Relaxed surfaces of Zr3Ir2C2 (R-3m)

Miller indices refer to the conventional cell with roughly a = 3.3 Å, c = 32.9 Å. A slab's termination, or an adsorbate's site, needn't be the most stable one. Unless it was free, the lattice is the bulk crystal's, which may come from another functional.

A (0001) slab (2 C, 2 Ir and 3 Zr atoms), relaxed in RPBE:
7
Lattice="3.2524 0 0 -1.6262 2.8167 0 0 0 24.732" pbc="T T F"
Ir 0 0 7.615
Zr 1.626 0.939 9.622
C 0 1.878 10.954
Zr 0 0 12.366
C 1.626 0.939 13.778
Zr 0 1.878 15.11
Ir 0 0 17.117

A (0001) slab with CO added as an adsorbate (7 C, 6 Ir, 1 O and 9 Zr atoms), relaxed in RPBE with the first 15 atoms held:
23
Lattice="0 5.6334 0 -4.8787 2.8167 0 0 0 24.732" pbc="T T F"
Ir 0 0 6.365
Ir -1.626 2.817 6.365
Ir -3.252 5.633 6.365
Zr -1.626 0.939 8.372
Zr -3.252 3.756 8.372
Zr 0 3.756 8.372
C -3.252 1.878 9.704
C 0 1.878 9.704
C -1.626 4.694 9.704
Zr 0 0 11.116
Zr -1.626 2.817 11.116
Zr -3.252 5.633 11.116
C -1.626 0.939 12.528
C -3.252 3.756 12.528
C 0 3.756 12.528
Zr -3.253 1.878 13.826
Zr 0 1.878 13.847
Zr -1.626 4.695 13.826
Ir -1.659 2.836 15.922
Ir 0 5.596 15.922
Ir -3.219 5.652 15.924
C -0.001 1.878 16.82
O -0.001 1.878 18.047

A (0001) slab with CO added as an adsorbate (7 C, 6 Ir, 1 O and 9 Zr atoms), relaxed in RPBE with the first 15 atoms held:
23
Lattice="0 5.6334 0 -4.8787 2.8167 0 0 0 24.732" pbc="T T F"
Ir 0 0 6.365
Ir -1.626 2.817 6.365
Ir -3.252 5.633 6.365
Zr -1.626 0.939 8.372
Zr -3.252 3.756 8.372
Zr 0 3.756 8.372
C -3.252 1.878 9.704
C 0 1.878 9.704
C -1.626 4.694 9.704
Zr 0 0 11.116
Zr -1.626 2.817 11.116
Zr -3.252 5.633 11.116
C -1.626 0.939 12.528
C -3.252 3.756 12.528
C 0 3.756 12.528
Zr -3.242 1.872 13.825
Zr -0.01 1.873 13.825
Zr -1.627 4.705 13.825
Ir -0.077 0.046 15.935
Ir -1.627 2.729 15.936
Ir -3.177 5.678 15.935
C -1.626 6.571 17.015
O -1.627 0.939 18.23

A (0001) slab with CO added as an adsorbate (7 C, 6 Ir, 1 O and 9 Zr atoms), relaxed in RPBE with the first 15 atoms held:
23
Lattice="0 5.6334 0 -4.8787 2.8167 0 0 0 24.732" pbc="T T F"
Ir 0 0 6.365
Ir -1.626 2.817 6.365
Ir -3.252 5.633 6.365
Zr -1.626 0.939 8.372
Zr -3.252 3.756 8.372
Zr 0 3.756 8.372
C -3.252 1.878 9.704
C 0 1.878 9.704
C -1.626 4.694 9.704
Zr 0 0 11.116
Zr -1.626 2.817 11.116
Zr -3.252 5.633 11.116
C -1.626 0.939 12.528
C -3.252 3.756 12.528
C 0 3.756 12.528
Zr -3.239 1.869 13.872
Zr 0 1.895 13.866
Zr -1.64 4.686 13.872
Ir -1.623 2.807 15.876
Ir -3.253 5.626 15.876
Ir -0.004 0.02 16.041
C -0.009 0.026 17.954
O -0.014 0.028 19.114

A (0001) slab (6 C, 6 Ir and 9 Zr atoms), relaxed in RPBE with the first 15 atoms held:
21
Lattice="0 5.6334 0 -4.8787 2.8167 0 0 0 24.732" pbc="T T F"
Ir 0 0 6.365
Ir -1.626 2.817 6.365
Ir -3.252 5.633 6.365
Zr -1.626 0.939 8.372
Zr -3.252 3.756 8.372
Zr 0 3.756 8.372
C -3.252 1.878 9.704
C 0 1.878 9.704
C -1.626 4.694 9.704
Zr 0 0 11.116
Zr -1.626 2.817 11.116
Zr -3.252 5.633 11.116
C -1.626 0.939 12.528
C -3.252 3.756 12.528
C 0 3.756 12.528
Zr -3.253 1.878 13.795
Zr -1.626 4.695 13.795
Zr 0 1.878 13.989
Ir -2.032 3.051 15.895
Ir 0 5.165 15.895
Ir -2.846 5.868 15.896
